Relaxed structures from a DFT study of the aqueous cleavage of the Si-O bond of Si(OSiH3)(OH)2-OSiH3 (a cluster model of SiO2) by HF with H3O⁺; 3 further explicit waters, its parts already together

They can include metastable forms and fragments. Learned potentials proposed many of the starting structures.

The reactants' complex (1 F, 18 H, 8 O and 3 Si atoms, charge +1, singlet), relaxed in B3LYP-D4 in a continuum of water:
30
pbc="F F F"
O 0.108 1.34 1.128
Si 1.198 0.41 0.31
O 0.868 0.534 -1.263
O 1.047 -1.143 0.831
Si 2.023 -2.251 1.62
O 2.698 0.904 0.618
Si 4.163 1.543 0.2
F -3.064 -1.014 1.333
O -2.518 1.288 0.767
O -1.376 -0.654 -2.194
O -3.067 1.462 -1.791
O -1.449 -2.099 -0.025
H 0.232 1.477 2.082
H 0.072 0.096 -1.662
H 2.375 -1.727 2.958
H 1.229 -3.492 1.734
H 3.249 -2.481 0.823
H 3.957 2.745 -0.641
H 4.941 0.529 -0.549
H 4.867 1.906 1.45
H -1.488 -1.627 -0.92
H -2.788 0.306 1.033
H -2.734 1.408 -0.213
H -1.521 1.354 0.872
H -2.054 0.065 -2.179
H -1.4 -1.047 -3.081
H -4.014 1.378 -1.99
H -2.784 2.287 -2.221
H -2.209 -1.622 0.625
H -0.562 -1.873 0.346

The products' complex (1 F, 18 H, 8 O and 3 Si atoms, charge +1, singlet), relaxed in B3LYP-D4 in a continuum of water:
30
pbc="F F F"
O -0.799 -0.914 1.554
Si 0.816 -0.99 1.393
O 1.291 -1.458 -0.095
O 1.547 0.384 1.798
Si 1.57 1.764 2.715
O 1.406 0.586 -1.772
Si 1.847 2.136 -1.353
F 1.266 -2.166 2.382
O -2.352 -2.877 0.247
O -1.938 1.037 0.1
O -0.7 -2.444 -1.628
O -1.181 -0.012 -2.297
H -1.27 -0.179 1.071
H 1.475 -0.717 -0.742
H 0.248 2.425 2.634
H 1.875 1.404 4.119
H 2.624 2.644 2.168
H 3.197 2.029 -0.762
H 0.893 2.697 -0.364
H 1.871 3.009 -2.551
H -1.418 -2.704 -0.92
H -1.912 -2.3 0.91
H -1.71 0.245 -3.069
H 0.485 0.438 -2.111
H -0.967 -1.521 -1.986
H -1.487 1.886 0.25
H -2.876 1.209 0.286
H 0.125 -2.258 -1.095
H -1.588 0.419 -1.503
H -2.336 -3.772 0.622

An intermediate (1 F, 18 H, 8 O and 3 Si atoms, charge +1, singlet), relaxed in B3LYP-D4 in a continuum of water:
30
pbc="F F F"
O -0.718 -0.032 1.415
Si 0.264 1.174 0.717
O -0.366 2.187 -0.465
O 0.754 0.003 -0.503
Si 2.268 -0.646 -0.687
O 1.84 1.34 1.216
Si 2.655 2.141 2.402
F -0.282 2.258 1.952
O -2.341 -2.757 -0.972
O -0.957 -0.832 -2.179
O -2.101 1.412 -2.413
O -0.669 -2.452 1.001
H -1.215 0.232 2.204
H -0.742 3 -0.096
H 2.132 -1.654 -1.769
H 2.735 -1.335 0.539
H 3.266 0.363 -1.111
H 2.19 1.722 3.747
H 2.497 3.609 2.262
H 4.087 1.79 2.253
H -1.54 -1.535 -1.769
H -3.271 -2.574 -0.757
H -2.337 -3.616 -1.428
H -0.685 -1.387 1.197
H -1.515 0.018 -2.37
H -0.261 -0.529 -1.47
H -1.48 1.81 -1.75
H -1.919 1.864 -3.252
H -0.939 -2.926 1.808
H -1.351 -2.649 0.278

An intermediate (1 F, 18 H, 8 O and 3 Si atoms, charge +1, singlet), relaxed in B3LYP-D4 in a continuum of water:
30
pbc="F F F"
O -3.052 -0.339 0.315
Si -1.743 0.059 -0.613
O -1.041 1.572 -0.438
O -0.906 -1.115 -1.412
Si -0.716 -1.697 -2.944
O -0.669 -0.449 0.876
Si 0.303 -1.84 0.952
F -2.652 0.532 -1.956
O 1.502 1.89 -0.096
O 1.978 1.407 2.364
O -0.711 1.013 3.011
O 2.503 0.266 -1.825
H -3.907 -0.184 -0.114
H -1.379 2.245 -1.05
H -0.328 -0.607 -3.87
H 0.359 -2.713 -2.888
H -1.972 -2.326 -3.416
H 0.762 -1.862 2.359
H 1.459 -1.721 0.047
H -0.51 -3.034 0.657
H 2.613 -0.637 -1.483
H -0.745 0.115 1.718
H 0.497 1.785 -0.206
H 1.943 1.229 -0.739
H 2.477 0.592 2.536
H 1.083 1.252 2.741
H -1.247 1.82 2.926
H -1.021 0.576 3.821
H 1.739 1.65 0.88
H 3.381 0.521 -2.153

An intermediate (1 F, 18 H, 8 O and 3 Si atoms, charge +1, singlet), relaxed in B3LYP-D4 in a continuum of water:
30
pbc="F F F"
O 0.846 -1.137 0.346
Si 1.128 0.355 -0.375
O -0.724 0.673 -0.262
O 0.956 0.493 -2.006
Si 1.94 0.344 -3.323
O 1.31 1.678 0.586
Si 2.57 2.479 1.287
F 2.804 0.053 -0.464
O -1.332 -2.502 0.279
O -2.322 -1.013 -1.661
O -1.694 0.832 2.212
O -2.639 -1.748 2.306
H -0.441 -2.003 0.337
H -1.113 0.748 0.657
H 1.095 0.571 -4.519
H 2.531 -1.014 -3.389
H 3.024 1.355 -3.288
H 3.498 3.006 0.258
H 3.312 1.589 2.213
H 1.991 3.608 2.052
H -3.276 -0.829 -1.686
H 1.642 -1.675 0.48
H -1.328 0.111 -0.816
H -1.802 -2.077 -0.499
H -2.067 -1.214 -2.577
H -1.873 -2.242 1.132
H -0.971 1.015 2.835
H -2.335 1.549 2.35
H -2.386 -2.195 3.13
H -2.344 -0.81 2.406
